Relaxed surfaces of Ce2Ni2Zn (Immm)

Miller indices refer to the conventional cell with roughly a = 4.4 Å, b = 5.4 Å, c = 7.9 Å. A slab's termination, or an adsorbate's site, needn't be the most stable one. Unless it was free, the lattice is the bulk crystal's, which may come from another functional.

A (001) slab with H added as an adsorbate (8 Ce, 1 H, 8 Ni and 4 Zn atoms), relaxed in RPBE with the first 10 atoms held:
21
Lattice="7.0977 0 0 1.5222 6.933 0 0 0 22.7281" pbc="T T F"
Ce 0 0 6.838
Ce 4.31 3.466 6.838
Ni 4.641 0.878 8.031
Ni 6.767 2.588 8.031
Ni 1.853 4.345 8.031
Ni 3.979 6.055 8.031
Zn 2.155 1.733 8.14
Zn 6.465 5.2 8.14
Ce 0 0 9.797
Ce 4.31 3.466 9.797
Ce 3.558 0.003 10.422
Ce 7.854 3.458 10.422
Zn 2.983 5.117 12.037
Zn 5.657 1.791 12.066
Ni 3.129 2.503 12.207
Ni 5.505 4.413 12.207
Ni 1.022 0.808 12.38
Ni 7.611 6.108 12.38
H 1.741 6.661 13.373
Ce 0.764 3.454 13.456
Ce 5.082 6.928 13.456

A (001) slab with H added as an adsorbate (8 Ce, 1 H, 8 Ni and 4 Zn atoms), relaxed in RPBE with the first 10 atoms held:
21
Lattice="7.0977 0 0 1.5222 6.933 0 0 0 22.7281" pbc="T T F"
Ce 0 0 6.838
Ce 4.31 3.466 6.838
Ni 4.641 0.878 8.031
Ni 6.767 2.588 8.031
Ni 1.853 4.345 8.031
Ni 3.979 6.055 8.031
Zn 2.155 1.733 8.14
Zn 6.465 5.2 8.14
Ce 0 0 9.797
Ce 4.31 3.466 9.797
Ce 3.524 0.007 10.444
Ce 0.766 3.437 10.445
Zn 5.699 1.715 12.076
Ni 3.244 2.599 12.109
Zn 2.905 5.187 12.075
Ni 7.509 6.029 12.104
Ni 5.383 4.318 12.197
Ni 1.074 0.852 12.362
Ce 3.505 0.022 13.419
Ce 0.79 3.399 13.424
H 1.422 1.125 13.998

A (001) slab with N added as an adsorbate (8 Ce, 1 N, 8 Ni and 4 Zn atoms), relaxed in RPBE with the first 10 atoms held:
21
Lattice="7.0977 0 0 1.5222 6.933 0 0 0 22.7281" pbc="T T F"
Ce 0 0 6.838
Ce 4.31 3.466 6.838
Ni 4.641 0.878 8.031
Ni 6.767 2.588 8.031
Ni 1.853 4.345 8.031
Ni 3.979 6.055 8.031
Zn 2.155 1.733 8.14
Zn 6.465 5.2 8.14
Ce 0 0 9.797
Ce 4.31 3.466 9.797
Ce 7.819 3.517 10.527
Ce 5.114 6.88 10.524
Ni 1.072 0.849 12.005
Ni 3.252 2.602 12.006
Ni 5.417 4.35 12.09
Ni 7.521 6.041 12.091
Zn 5.711 1.73 12.164
Zn 2.919 5.193 12.164
Ce 3.308 0.301 13.868
Ce 1.045 3.115 13.876
N 2.178 1.707 14.831

A (001) slab with N added as an adsorbate (8 Ce, 1 N, 8 Ni and 4 Zn atoms), relaxed in RPBE with the first 10 atoms held:
21
Lattice="7.0977 0 0 1.5222 6.933 0 0 0 22.7281" pbc="T T F"
Ce 0 0 6.838
Ce 4.31 3.466 6.838
Ni 4.641 0.878 8.031
Ni 6.767 2.588 8.031
Ni 1.853 4.345 8.031
Ni 3.979 6.055 8.031
Zn 2.155 1.733 8.14
Zn 6.465 5.2 8.14
Ce 0 0 9.797
Ce 4.31 3.466 9.797
Ce 3.516 0.041 10.427
Ce 0.794 3.425 10.427
Zn 5.704 1.733 12.1
Ni 5.458 4.39 12.083
Zn 2.916 5.2 12.1
Ni 7.472 6.009 12.083
Ni 0.817 0.657 12.335
Ni 3.493 2.81 12.335
N 2.155 1.733 13.228
Ce 3.512 0.046 13.57
Ce 0.798 3.421 13.57

A (001) slab (8 Ce, 8 Ni and 4 Zn atoms), relaxed in RPBE with the first 10 atoms held:
20
Lattice="7.0977 0 0 1.5222 6.933 0 0 0 22.7281" pbc="T T F"
Ce 0 0 6.838
Ce 4.31 3.466 6.838
Ni 4.641 0.878 8.031
Ni 6.767 2.588 8.031
Ni 1.853 4.345 8.031
Ni 3.979 6.055 8.031
Zn 2.155 1.733 8.14
Zn 6.465 5.2 8.14
Ce 0 0 9.797
Ce 4.31 3.466 9.797
Ce 0.761 3.467 10.427
Ce 5.072 6.932 10.427
Zn 5.705 1.732 12.086
Zn 2.918 5.198 12.086
Ni 1.096 0.877 12.191
Ni 3.218 2.585 12.191
Ni 5.406 4.344 12.191
Ni 7.528 6.051 12.191
Ce 0.765 3.461 13.384
Ce 5.074 6.93 13.384
